Relaxed crystal structures

SrGaAlTe4 (P4/nbm), relaxed in r2SCAN+rVV10:
{"group": "P4/nbm", "origin": 2, "cell": {"a": 8.263, "c": 6.711}, "sites": [["Sr", "2a", 0.25, 0.25, 0], ["Ga", "2c", 0.75, 0.25, 0], ["Al", "2d", 0.75, 0.25, 0.5], ["Te", "8m", 0.076, 0.924, 0.2503]]}

SrGaAlTe4 (I222), relaxed in r2SCAN+rVV10:
{"group": "I222", "cell": {"a": 8.258, "b": 8.314, "c": 6.688}, "sites": [["Sr", "2a", 0, 0, 0], ["Ga", "2b", 0.5, 0, 0], ["Al", "2d", 0, 0.5, 0], ["Te", "8k", 0.1743, 0.3271, 0.2493]]}
